Relaxed structures from a DFT study of these cases:
- tricarbonyl(trimethylenemethane)ruthenium adsorbed on a full inhibitor layer of trichloro(propyl)silane (bound by Si(nPr)Cl3 → SiC3H7Cl2* + Cl*; 2.0 per nm²) on bare Cu(111)
- the reaction Ru(tmm)(CO)3 → Ru(tmm)(CO)2* + CO* (Ru(tmm)(CO)3 = tricarbonyl(trimethylenemethane)ruthenium) at a full inhibitor layer of trichloro(propyl)silane (bound by Si(nPr)Cl3 → SiC3H7Cl2* + Cl*; 2.0 per nm²) on bare Cu(111)
- tricarbonyl(trimethylenemethane)ruthenium adsorbed on a full inhibitor layer of trichloro(propyl)silane (bound by Si(nPr)Cl3 → SiC3H7Cl2* + Cl*; 2.0 per nm²), less one molecule per cell, on bare Cu(111)
- the reaction Ru(tmm)(CO)3 → Ru(tmm)(CO)2* + CO* (Ru(tmm)(CO)3 = tricarbonyl(trimethylenemethane)ruthenium) at a full inhibitor layer of trichloro(propyl)silane (bound by Si(nPr)Cl3 → SiC3H7Cl2* + Cl*; 2.0 per nm²), less one molecule per cell, on bare Cu(111)

They can include metastable forms and reference structures, such as a clean host or a free molecule. Learned potentials proposed many of the starting structures, and made any amorphous part.

A slab (C16Cl9Cu108H27O3RuSi3), relaxed in r2SCAN+rVV10 with the first 54 atoms held:
167
Lattice="13.0813 0 0 -6.5407 11.3288 0 0 0 27.5" pbc="T T F"
Cu 2.907 0 6
Cu 7.267 0 6
Cu 11.628 0 6
Cu 0.727 1.259 6
Cu 5.087 1.259 6
Cu 9.448 1.259 6
Cu -1.454 2.518 6
Cu 2.907 2.518 6
Cu 7.267 2.518 6
Cu 0.727 3.776 6
Cu 5.087 3.776 6
Cu 9.448 3.776 6
Cu -1.454 5.035 6
Cu 2.907 5.035 6
Cu 7.267 5.035 6
Cu -3.634 6.294 6
Cu 0.727 6.294 6
Cu 5.087 6.294 6
Cu -1.454 7.553 6
Cu 2.907 7.553 6
Cu 7.267 7.553 6
Cu -3.634 8.811 6
Cu 0.727 8.811 6
Cu 5.087 8.811 6
Cu -5.814 10.07 6
Cu -1.453 10.07 6
Cu 2.907 10.07 6
Cu 1.454 0 8.055
Cu 5.814 0 8.055
Cu 10.174 0 8.055
Cu -0.727 1.259 8.055
Cu 3.634 1.259 8.055
Cu 7.994 1.259 8.055
Cu 1.454 2.518 8.055
Cu 5.814 2.518 8.055
Cu 10.174 2.518 8.055
Cu -0.727 3.776 8.055
Cu 3.634 3.776 8.055
Cu 7.994 3.776 8.055
Cu -2.907 5.035 8.055
Cu 1.454 5.035 8.055
Cu 5.814 5.035 8.055
Cu -0.727 6.294 8.055
Cu 3.634 6.294 8.055
Cu 7.994 6.294 8.055
Cu -2.907 7.553 8.055
Cu 1.454 7.553 8.055
Cu 5.814 7.553 8.055
Cu -5.087 8.811 8.055
Cu -0.727 8.811 8.055
Cu 3.634 8.811 8.055
Cu -2.907 10.07 8.055
Cu 1.454 10.07 8.055
Cu 5.814 10.07 8.055
Cu 2.176 1.248 10.071
Cu 10.896 1.249 10.094
Cu 6.528 1.26 10.098
Cu -0.018 2.511 10.093
Cu 4.365 2.506 10.122
Cu 8.71 2.487 10.11
Cu -2.168 3.758 10.109
Cu 2.17 3.778 10.11
Cu 6.528 3.757 10.119
Cu -0.009 5.037 10.095
Cu 4.356 5.024 10.097
Cu 8.713 5.023 10.07
Cu -2.174 6.282 10.116
Cu 2.172 6.263 10.119
Cu 6.523 6.297 10.107
Cu -0.009 7.53 10.122
Cu 4.372 7.534 10.118
Cu 8.714 7.555 10.1
Cu -2.185 8.799 10.095
Cu 2.173 8.798 10.072
Cu 6.527 8.812 10.092
Cu -4.368 10.041 10.111
Cu -0.015 10.065 10.103
Cu 4.366 10.057 10.116
Cu -2.165 11.31 10.115
Cu 2.177 11.328 10.094
Cu 6.529 11.307 10.114
Cu 2.893 0.006 12.074
Cu 0.745 1.255 12.084
Cu 2.869 2.492 12.103
Cu 0.698 3.768 12.15
Cu 9.431 3.783 12.069
Cu 7.284 5.051 12.091
Cu 9.419 6.269 12.087
Cu -1.442 7.514 12.145
Cu 2.89 7.556 12.082
Cu 0.75 8.813 12.102
Cu 2.88 10.037 12.092
Cu 0.721 11.327 12.138
Cu 5.088 11.291 12.14
Cu 5.061 1.239 12.192
Cu 9.431 1.228 12.155
Cu -1.443 2.506 12.166
Cu 7.271 2.518 12.181
Cu 5.086 3.739 12.15
Cu -1.47 5.013 12.181
Cu 2.887 5.006 12.168
Cu 0.735 6.291 12.196
Cu 5.099 6.289 12.17
Cu 7.256 7.567 12.164
Cu -3.65 8.787 12.163
Cu 5.067 8.794 12.192
Cu -1.437 10.058 12.164
Cu 7.27 10.062 12.179
Cl 10.912 1.203 14.027
Cl 4.395 4.99 14.038
Cl -2.175 8.737 14.022
Si 6.931 0.855 14.226
Si 0.046 4.474 14.236
Si 6.876 8.545 14.229
Cl 7.565 2.872 14.662
Cl -5.574 10.558 14.722
Cl 4.872 0.989 14.789
H 1.96 2.017 14.783
Cl -1.986 4.954 14.771
H 8.21 5.744 14.789
Cl 0.992 6.322 14.789
Cl 4.816 8.667 14.824
H 1.422 9.314 14.802
H 2.64 3.437 15.54
H 8.815 0.197 15.591
H -0.298 2.539 15.648
C 0.475 3.315 15.648
H 6.636 5.758 15.551
C 1.861 2.678 15.657
C 7.663 6.121 15.664
C 7.705 7.645 15.652
H -4.336 7.99 15.654
H -0.058 9.529 15.717
C 1.009 9.772 15.713
C 1.207 11.282 15.65
H 7.36 0.438 16.556
H 0.319 3.912 16.557
H 7.237 8.056 16.556
H 3.07 1.393 16.931
C 2.097 1.887 16.939
H 8.293 4.47 16.934
H 2.826 5.222 16.9
C 8.273 5.561 16.944
H 4.902 6.502 16.865
C 1.68 9.17 16.941
H 2.755 9.371 16.94
H 1.542 8.089 16.978
H 1.328 1.122 17.071
H 9.297 5.918 17.074
O 5.731 2.859 17.423
H 2.064 2.549 17.808
H 7.694 5.879 17.814
C 2.698 5.49 17.941
C 4.745 6.752 17.907
H 1.263 9.594 17.858
C 5.252 3.65 18.099
H 5.4 7.509 18.323
H 1.738 5.251 18.385
C 3.433 6.604 18.452
Ru 4.455 4.968 19.232
C 3.331 6.807 19.862
C 5.992 5.24 20.335
H 3.953 7.561 20.327
C 3.549 3.729 20.372
H 2.389 6.596 20.353
O 2.964 3.006 21.039
O 6.916 5.444 20.978

A slab (C16Cl9Cu108H27O3RuSi3), relaxed in r2SCAN+rVV10 with the first 54 atoms held:
167
Lattice="13.0813 0 0 -6.5407 11.3288 0 0 0 27.5" pbc="T T F"
Cu 2.907 0 6
Cu 7.267 0 6
Cu 11.628 0 6
Cu 0.727 1.259 6
Cu 5.087 1.259 6
Cu 9.448 1.259 6
Cu -1.454 2.518 6
Cu 2.907 2.518 6
Cu 7.267 2.518 6
Cu 0.727 3.776 6
Cu 5.087 3.776 6
Cu 9.448 3.776 6
Cu -1.454 5.035 6
Cu 2.907 5.035 6
Cu 7.267 5.035 6
Cu -3.634 6.294 6
Cu 0.727 6.294 6
Cu 5.087 6.294 6
Cu -1.454 7.553 6
Cu 2.907 7.553 6
Cu 7.267 7.553 6
Cu -3.634 8.811 6
Cu 0.727 8.811 6
Cu 5.087 8.811 6
Cu -5.814 10.07 6
Cu -1.453 10.07 6
Cu 2.907 10.07 6
Cu 1.454 0 8.055
Cu 5.814 0 8.055
Cu 10.174 0 8.055
Cu -0.727 1.259 8.055
Cu 3.634 1.259 8.055
Cu 7.994 1.259 8.055
Cu 1.454 2.518 8.055
Cu 5.814 2.518 8.055
Cu 10.174 2.518 8.055
Cu -0.727 3.776 8.055
Cu 3.634 3.776 8.055
Cu 7.994 3.776 8.055
Cu -2.907 5.035 8.055
Cu 1.454 5.035 8.055
Cu 5.814 5.035 8.055
Cu -0.727 6.294 8.055
Cu 3.634 6.294 8.055
Cu 7.994 6.294 8.055
Cu -2.907 7.553 8.055
Cu 1.454 7.553 8.055
Cu 5.814 7.553 8.055
Cu -5.087 8.811 8.055
Cu -0.727 8.811 8.055
Cu 3.634 8.811 8.055
Cu -2.907 10.07 8.055
Cu 1.454 10.07 8.055
Cu 5.814 10.07 8.055
Cu 2.176 1.248 10.071
Cu 10.896 1.248 10.093
Cu 6.528 1.26 10.097
Cu -0.018 2.51 10.093
Cu 4.365 2.505 10.122
Cu 8.71 2.487 10.109
Cu -2.168 3.757 10.108
Cu 2.17 3.777 10.11
Cu 6.529 3.757 10.119
Cu -0.009 5.037 10.094
Cu 4.356 5.023 10.096
Cu 8.713 5.023 10.069
Cu -2.174 6.282 10.115
Cu 2.172 6.263 10.119
Cu 6.523 6.297 10.107
Cu -0.008 7.53 10.122
Cu 4.372 7.534 10.118
Cu 8.714 7.555 10.1
Cu -2.185 8.799 10.095
Cu 2.173 8.798 10.072
Cu 6.527 8.811 10.091
Cu -4.369 10.041 10.111
Cu -0.016 10.065 10.103
Cu 4.365 10.056 10.116
Cu -2.165 11.31 10.115
Cu 2.176 11.327 10.095
Cu 6.529 11.307 10.114
Cu 2.894 0.006 12.076
Cu 0.745 1.254 12.084
Cu 2.87 2.492 12.104
Cu 5.087 3.738 12.148
Cu 0.698 3.767 12.148
Cu 9.431 3.783 12.068
Cu 7.284 5.051 12.09
Cu 9.419 6.269 12.086
Cu -1.442 7.514 12.144
Cu 2.89 7.557 12.084
Cu 0.75 8.813 12.103
Cu 2.879 10.036 12.093
Cu 0.719 11.327 12.141
Cu 5.088 11.289 12.14
Cu 5.063 1.239 12.194
Cu 9.431 1.227 12.152
Cu -1.443 2.505 12.164
Cu 7.271 2.517 12.18
Cu -1.47 5.013 12.178
Cu 2.887 5.006 12.168
Cu 0.735 6.29 12.196
Cu 5.098 6.29 12.169
Cu 7.256 7.568 12.165
Cu -3.65 8.787 12.163
Cu 5.067 8.793 12.192
Cu -1.437 10.06 12.165
Cu 7.27 10.061 12.178
Cl 10.908 1.2 14.023
Cl 4.404 4.988 14.033
Cl -2.172 8.741 14.019
Si 6.921 0.865 14.228
Si 0.033 4.467 14.232
Si 6.88 8.553 14.231
Cl 7.589 2.874 14.655
Cl -5.578 10.571 14.72
Cl 4.875 1.021 14.817
H 2.047 2.111 14.805
Cl -2.003 4.942 14.76
H 8.199 5.746 14.783
Cl 0.975 6.312 14.794
Cl 4.826 8.649 14.845
H 1.15 9.271 14.846
H 8.819 0.087 15.513
H -0.273 2.491 15.601
C 0.46 3.305 15.641
H 2.612 3.549 15.624
H 6.641 5.779 15.574
C 7.731 7.657 15.645
H -4.307 7.991 15.624
C 1.199 11.275 15.64
C 1.876 2.743 15.689
C 7.673 6.134 15.666
C 0.862 9.794 15.77
H -0.22 9.662 15.866
H 7.45 0.493 16.547
H 0.241 3.877 16.553
H 7.285 8.079 16.555
H 3.179 5.504 16.704
H 8.321 4.482 16.926
C 8.304 5.573 16.936
H 2.653 9.23 16.859
H 1.404 1.105 17.031
H 3.12 1.532 17.001
C 2.108 1.937 16.962
H 9.332 5.928 17.046
C 1.567 9.159 16.961
H 5.26 6.7 17.096
H 1.309 8.104 17.059
O 5.835 2.97 17.457
C 2.895 5.692 17.732
H 1.965 2.568 17.842
H 7.742 5.893 17.817
H 1.288 9.662 17.891
H 1.87 5.456 17.995
C 5.309 3.735 18.126
C 4.95 6.878 18.118
C 3.565 6.738 18.44
H 5.553 7.573 18.691
Ru 4.41 5.009 19.232
C 3.248 6.837 19.829
C 3.314 3.738 20.147
H 2.235 6.623 20.149
H 3.807 7.53 20.445
C 5.778 5.133 20.564
O 2.619 3.008 20.688
O 6.601 5.256 21.349

A slab (C16Cl9Cu108H27O3RuSi3), relaxed in r2SCAN+rVV10 with the first 54 atoms held:
167
Lattice="13.0813 0 0 -6.5407 11.3288 0 0 0 27.5" pbc="T T F"
Cu 2.907 0 6
Cu 7.267 0 6
Cu 11.628 0 6
Cu 0.727 1.259 6
Cu 5.087 1.259 6
Cu 9.448 1.259 6
Cu -1.454 2.518 6
Cu 2.907 2.518 6
Cu 7.267 2.518 6
Cu 0.727 3.776 6
Cu 5.087 3.776 6
Cu 9.448 3.776 6
Cu -1.454 5.035 6
Cu 2.907 5.035 6
Cu 7.267 5.035 6
Cu -3.634 6.294 6
Cu 0.727 6.294 6
Cu 5.087 6.294 6
Cu -1.454 7.553 6
Cu 2.907 7.553 6
Cu 7.267 7.553 6
Cu -3.634 8.811 6
Cu 0.727 8.811 6
Cu 5.087 8.811 6
Cu -5.814 10.07 6
Cu -1.453 10.07 6
Cu 2.907 10.07 6
Cu 1.454 0 8.055
Cu 5.814 0 8.055
Cu 10.174 0 8.055
Cu -0.727 1.259 8.055
Cu 3.634 1.259 8.055
Cu 7.994 1.259 8.055
Cu 1.454 2.518 8.055
Cu 5.814 2.518 8.055
Cu 10.174 2.518 8.055
Cu -0.727 3.776 8.055
Cu 3.634 3.776 8.055
Cu 7.994 3.776 8.055
Cu -2.907 5.035 8.055
Cu 1.454 5.035 8.055
Cu 5.814 5.035 8.055
Cu -0.727 6.294 8.055
Cu 3.634 6.294 8.055
Cu 7.994 6.294 8.055
Cu -2.907 7.553 8.055
Cu 1.454 7.553 8.055
Cu 5.814 7.553 8.055
Cu -5.087 8.811 8.055
Cu -0.727 8.811 8.055
Cu 3.634 8.811 8.055
Cu -2.907 10.07 8.055
Cu 1.454 10.07 8.055
Cu 5.814 10.07 8.055
Cu 2.173 1.238 10.122
Cu 10.881 1.241 10.089
Cu 6.525 1.268 10.081
Cu 0.004 2.493 10.109
Cu 4.354 2.495 10.11
Cu 2.181 3.766 10.075
Cu 6.543 3.753 10.105
Cu 10.899 3.764 10.063
Cu -0.002 5.028 10.11
Cu 4.346 5.027 10.095
Cu 8.714 5.012 10.098
Cu -2.186 6.271 10.091
Cu 2.17 6.285 10.113
Cu 6.497 6.276 10.108
Cu -0.009 7.543 10.077
Cu 8.726 7.541 10.108
Cu -2.191 8.816 10.086
Cu 2.198 8.811 10.093
Cu 6.528 8.797 10.086
Cu -4.361 10.036 10.088
Cu -0.019 10.072 10.098
Cu 4.35 10.057 10.091
Cu 2.159 11.325 10.116
Cu 6.533 11.308 10.123
Cu 8.725 2.506 10.171
Cu 4.323 7.517 10.165
Cu -2.202 11.314 10.155
Cu 7.208 0.038 12.142
Cu 2.913 2.482 12.112
Cu 11.622 2.518 12.08
Cu 0.725 3.757 12.093
Cu 5.112 3.761 12.078
Cu -1.462 5.011 12.137
Cu 2.889 5.044 12.111
Cu 7.279 5.013 12.102
Cu 9.426 6.258 12.13
Cu -1.462 7.515 12.065
Cu 7.269 7.511 12.077
Cu 0.729 8.848 12.071
Cu 5.077 8.771 12.096
Cu 2.886 10.046 12.147
Cu 7.274 10.019 12.13
Cu 5.113 11.317 12.114
Cu 5.064 1.242 12.199
Cu 0.699 1.259 12.194
Cu 9.444 1.275 12.181
Cu 7.276 2.524 12.212
Cu 9.506 3.794 12.23
Cu 0.717 6.322 12.152
Cu -3.649 8.768 12.169
Cu -1.452 10.068 12.179
Cu -3.701 11.269 12.209
Cu 5.059 6.262 12.276
Cu 2.88 7.538 12.331
C 1.436 7.853 13.62
Cl -2.01 8.632 13.986
Cl 3.709 11.248 13.985
Cl 2.604 3.816 14.075
Si 6.601 0.911 14.237
C 5.623 5.904 14.22
Si 10.594 4.297 14.305
Si -4.776 10.74 14.286
Cl -0.485 5.234 14.421
Cl 6.679 9.285 14.53
O 6.726 5.895 14.619
Ru 3.757 5.989 14.683
O 1.078 7.969 14.727
Cl 0.696 1.198 14.776
Cl 7.494 2.756 14.849
Cl 4.626 1.432 14.852
H 11.368 2.089 14.996
H 1.532 10.58 15.281
Cl 9.556 5.751 15.371
C 3.979 7.657 15.391
H -0.158 10.151 15.383
C 10.881 2.908 15.53
C 0.546 10.979 15.531
H 9.888 2.533 15.792
H -2.829 10.548 15.811
O 4.037 8.662 15.949
H -3.93 9.191 15.934
C -3.883 10.284 15.89
H 1.38 5.618 16.102
H 5.239 4.221 16.238
C 2.401 5.86 16.391
H -0.383 3.489 16.533
C 4.581 5.06 16.461
C -1.416 3.249 16.798
C 3.222 4.746 16.92
C 7.056 0.118 16.986
H 5.1 5.842 17.013
H 2.429 6.771 16.989
H 2.117 0.653 17.109
H 7.796 0.91 17.134
H 6.081 0.559 17.218
H -5.548 10.641 17.229
C -4.484 10.89 17.158
H 12.053 1.18 17.32
H -1.832 4.144 17.271
C 2.794 3.578 17.417
H 3.492 2.779 17.64
H 1.743 3.402 17.613
H 1.784 9.856 17.733
C 11.649 2.084 17.782
H 0.06 9.492 17.809
C 0.8 10.286 17.934
H 10.63 1.862 18.109
C -3.75 10.393 18.399
H -2.69 10.655 18.352
H -3.819 9.307 18.488
H -0.836 2.308 18.669
H 0.777 10.611 18.976
H -4.166 10.836 19.305

A slab (C16Cl9Cu108H27O3RuSi3), relaxed in r2SCAN+rVV10 with the first 54 atoms held:
167
Lattice="13.0813 0 0 -6.5407 11.3288 0 0 0 27.5" pbc="T T F"
Cu 2.907 0 6
Cu 7.267 0 6
Cu 11.628 0 6
Cu 0.727 1.259 6
Cu 5.087 1.259 6
Cu 9.448 1.259 6
Cu -1.454 2.518 6
Cu 2.907 2.518 6
Cu 7.267 2.518 6
Cu 0.727 3.776 6
Cu 5.087 3.776 6
Cu 9.448 3.776 6
Cu -1.454 5.035 6
Cu 2.907 5.035 6
Cu 7.267 5.035 6
Cu -3.634 6.294 6
Cu 0.727 6.294 6
Cu 5.087 6.294 6
Cu -1.454 7.553 6
Cu 2.907 7.553 6
Cu 7.267 7.553 6
Cu -3.634 8.811 6
Cu 0.727 8.811 6
Cu 5.087 8.811 6
Cu -5.814 10.07 6
Cu -1.453 10.07 6
Cu 2.907 10.07 6
Cu 1.454 0 8.055
Cu 5.814 0 8.055
Cu 10.174 0 8.055
Cu -0.727 1.259 8.055
Cu 3.634 1.259 8.055
Cu 7.994 1.259 8.055
Cu 1.454 2.518 8.055
Cu 5.814 2.518 8.055
Cu 10.174 2.518 8.055
Cu -0.727 3.776 8.055
Cu 3.634 3.776 8.055
Cu 7.994 3.776 8.055
Cu -2.907 5.035 8.055
Cu 1.454 5.035 8.055
Cu 5.814 5.035 8.055
Cu -0.727 6.294 8.055
Cu 3.634 6.294 8.055
Cu 7.994 6.294 8.055
Cu -2.907 7.553 8.055
Cu 1.454 7.553 8.055
Cu 5.814 7.553 8.055
Cu -5.087 8.811 8.055
Cu -0.727 8.811 8.055
Cu 3.634 8.811 8.055
Cu -2.907 10.07 8.055
Cu 1.454 10.07 8.055
Cu 5.814 10.07 8.055
Cu 10.869 1.243 10.118
Cu 2.18 1.251 10.118
Cu 6.52 1.26 10.069
Cu -0.004 2.488 10.113
Cu 4.356 2.522 10.131
Cu 8.716 2.488 10.077
Cu -2.165 3.755 10.099
Cu 2.161 3.761 10.105
Cu -0.004 5.014 10.125
Cu 4.344 5.015 10.084
Cu 8.702 5.023 10.084
Cu -2.17 6.278 10.122
Cu 2.182 6.277 10.141
Cu 6.538 6.273 10.075
Cu -0.005 7.522 10.102
Cu 8.707 7.547 10.116
Cu 4.352 7.567 10.11
Cu -2.2 8.805 10.114
Cu 2.146 8.794 10.069
Cu 6.514 8.783 10.126
Cu 4.368 10.034 10.119
Cu -4.365 10.058 10.096
Cu -0.018 10.065 10.089
Cu -2.175 11.324 10.109
Cu 2.197 11.314 10.094
Cu 6.533 11.322 10.093
Cu 6.524 3.765 10.154
Cu 9.442 3.746 12.044
Cu 7.28 0.009 12.067
Cu 5.11 1.275 12.133
Cu 2.892 2.473 12.132
Cu 7.305 2.512 12.137
Cu 11.619 2.485 12.126
Cu 2.903 5.043 12.133
Cu -3.61 6.274 12.088
Cu 5.049 6.292 12.057
Cu -1.476 7.518 12.144
Cu 2.873 7.585 12.141
Cu 0.697 8.808 12.089
Cu 2.868 10.03 12.073
Cu 7.248 10.046 12.089
Cu -3.595 11.312 12.134
Cu 5.065 11.286 12.101
Cu 0.737 1.207 12.156
Cu 0.683 3.714 12.172
Cu -1.477 5.004 12.184
Cu 7.283 5.007 12.205
Cu 0.723 6.254 12.172
Cu 7.228 7.503 12.162
Cu -3.685 8.79 12.158
Cu -1.469 10.103 12.151
Cu 9.35 1.239 12.296
Cu 5.124 3.842 12.263
Cu 5.155 8.777 12.36
C 8.004 5.801 13.936
C 2.897 8.768 13.892
H 2.797 9.869 13.95
Cl 11.024 1.316 14.049
Cl 3.343 3.63 14.049
Cl -0.724 8.879 14.004
Si 8 1.397 14.333
O 9.112 6.019 14.295
Cl 5.826 1.583 14.426
Si 0.294 4.148 14.394
Ru 6.132 5.998 14.368
H 2.029 8.327 14.374
C 4.18 8.374 14.438
C 5.223 9.308 14.421
H 4.962 10.356 14.445
Si -3.745 10.943 14.363
Cl 0.824 0.338 14.71
Cl -1.744 4.628 14.678
Cl 1.017 6.149 14.691
Cl -4.024 8.843 14.666
H 3.466 6.389 14.795
H 6.18 9.059 14.855
C 4.303 7.037 15.034
H 1.088 10.458 15.131
Cl 8.549 3.044 15.494
C 5.726 4.648 15.608
H 2.681 11.024 15.633
C 1.626 11.309 15.564
H 1.579 2.632 15.829
C 6.755 6.952 15.857
C 3.628 0.076 15.984
H 3.762 1.164 15.992
C 0.725 3.28 16.02
H -1.908 10.968 15.972
H 4.363 7.136 16.121
H -0.127 2.622 16.228
O 5.501 3.952 16.491
O 7.102 7.427 16.839
H 6.629 0.697 16.921
C 7.626 0.248 16.972
H 1.847 4.844 17.008
H -0.514 5.703 17.064
C 1.021 4.163 17.239
H -3.816 9.889 17.242
C -3.658 10.971 17.249
H 1.89 0.1 17.271
H 0.344 9.566 17.318
H 8.263 0.98 17.474
C -0.171 4.948 17.772
H 2.009 9.817 17.844
C 1.024 10.286 17.782
H 1.393 3.502 18.029
H -1.014 4.284 17.978
C 3.66 0.039 18.501
H 3.82 1.12 18.534
H -1.9 10.887 18.518
H 0.091 5.459 18.701
H 0.677 10.472 18.801
H -3.415 11.076 19.407

A slab (C13Cl6Cu108H20O3RuSi2), relaxed in r2SCAN+rVV10 with the first 54 atoms held:
153
Lattice="13.0813 0 0 -6.5407 11.3288 0 0 0 25" pbc="T T F"
Cu 2.907 0 6
Cu 7.267 0 6
Cu 11.628 0 6
Cu 0.727 1.259 6
Cu 5.087 1.259 6
Cu 9.448 1.259 6
Cu -1.454 2.518 6
Cu 2.907 2.518 6
Cu 7.267 2.518 6
Cu 0.727 3.776 6
Cu 5.087 3.776 6
Cu 9.448 3.776 6
Cu -1.454 5.035 6
Cu 2.907 5.035 6
Cu 7.267 5.035 6
Cu -3.634 6.294 6
Cu 0.727 6.294 6
Cu 5.087 6.294 6
Cu -1.454 7.553 6
Cu 2.907 7.553 6
Cu 7.267 7.553 6
Cu -3.634 8.811 6
Cu 0.727 8.811 6
Cu 5.087 8.811 6
Cu -5.814 10.07 6
Cu -1.453 10.07 6
Cu 2.907 10.07 6
Cu 1.454 0 8.056
Cu 5.814 0 8.056
Cu 10.174 0 8.056
Cu -0.727 1.259 8.056
Cu 3.634 1.259 8.056
Cu 7.994 1.259 8.056
Cu 1.454 2.518 8.056
Cu 5.814 2.518 8.056
Cu 10.174 2.518 8.056
Cu -0.727 3.776 8.056
Cu 3.634 3.776 8.056
Cu 7.994 3.776 8.056
Cu -2.907 5.035 8.056
Cu 1.454 5.035 8.056
Cu 5.814 5.035 8.056
Cu -0.727 6.294 8.056
Cu 3.634 6.294 8.056
Cu 7.994 6.294 8.056
Cu -2.907 7.553 8.056
Cu 1.454 7.553 8.056
Cu 5.814 7.553 8.056
Cu -5.087 8.811 8.056
Cu -0.727 8.811 8.056
Cu 3.634 8.811 8.056
Cu -2.907 10.07 8.056
Cu 1.454 10.07 8.056
Cu 5.814 10.07 8.056
Cu 2.176 1.251 10.075
Cu 10.891 1.25 10.093
Cu -0.022 2.523 10.102
Cu 4.366 2.486 10.097
Cu 8.705 2.488 10.116
Cu 6.544 3.745 10.106
Cu 2.158 3.773 10.08
Cu 10.892 3.765 10.133
Cu -0.012 5.036 10.083
Cu 4.359 5.018 10.077
Cu 8.709 5.022 10.07
Cu -2.175 6.284 10.107
Cu 2.164 6.273 10.095
Cu 6.55 6.274 10.115
Cu -0.017 7.528 10.112
Cu 4.373 7.54 10.089
Cu 8.703 7.562 10.105
Cu -2.188 8.806 10.094
Cu 2.18 8.794 10.065
Cu 6.532 8.812 10.082
Cu -4.372 10.05 10.13
Cu -0.008 10.08 10.113
Cu 4.375 10.056 10.11
Cu -2.17 11.317 10.118
Cu 2.165 11.326 10.117
Cu 6.53 11.31 10.112
Cu 6.549 1.267 10.174
Cu 9.42 6.283 12.048
Cu 2.871 0.018 12.09
Cu 0.732 1.271 12.077
Cu 2.866 2.543 12.085
Cu 5.041 3.766 12.093
Cu 9.412 3.761 12.1
Cu 2.916 5.013 12.114
Cu 5.07 6.247 12.118
Cu -1.441 7.515 12.144
Cu 2.914 7.512 12.088
Cu 0.759 8.779 12.06
Cu 2.909 10.006 12.069
Cu -1.438 10.053 12.14
Cu 5.084 11.282 12.133
Cu 9.431 1.213 12.15
Cu 5.067 1.269 12.211
Cu -1.442 2.515 12.16
Cu 0.712 3.797 12.157
Cu -1.466 5.02 12.185
Cu 7.232 5.012 12.158
Cu 0.741 6.271 12.183
Cu 7.221 7.547 12.166
Cu -3.663 8.785 12.168
Cu 5.077 8.76 12.176
Cu 7.254 10.056 12.197
Cu 7.254 2.525 12.328
Cu 0.748 11.307 12.253
C 7.98 3.9 13.899
Cl 10.944 1.224 14.017
Cl -2.173 8.719 14.022
C 4.484 0.701 14.108
H 9.061 3.876 14.112
H 7.678 4.955 14.068
Si 0.177 4.746 14.224
Si 6.625 8.476 14.236
O 3.377 0.462 14.422
C 0.859 10.783 14.377
Ru 6.332 1.073 14.598
H 5.275 3.795 14.577
H 2.624 2.899 14.707
Cl 1.106 6.576 14.836
O 1.481 9.88 14.758
Cl -5.858 10.47 14.753
C 7.299 3.091 14.931
Cl -1.836 5.109 14.884
Cl 4.604 8.501 14.913
H 8.448 7.056 15.05
C 5.904 3.179 15.22
H 9.022 1.887 15.439
H 0.219 2.595 15.362
C 0.744 3.54 15.545
H 6.287 5.726 15.515
C 7.562 7.477 15.541
C 7.995 2.114 15.695
C 2.247 3.307 15.655
H 2.762 4.263 15.802
C 6.767 6.383 16.249
C 5.839 0.445 16.309
H 5.593 3.151 16.257
H 7.94 8.201 16.271
H 0.354 3.942 16.489
H 8.468 5.088 16.642
H 2.078 1.391 16.654
H 7.75 2.014 16.745
C 2.574 2.353 16.797
H 5.948 6.836 16.812
H 3.645 2.164 16.87
C 7.65 5.567 17.185
O 5.534 0.017 17.324
H 7.08 4.787 17.694
H 2.24 2.766 17.752
H 8.097 6.209 17.948
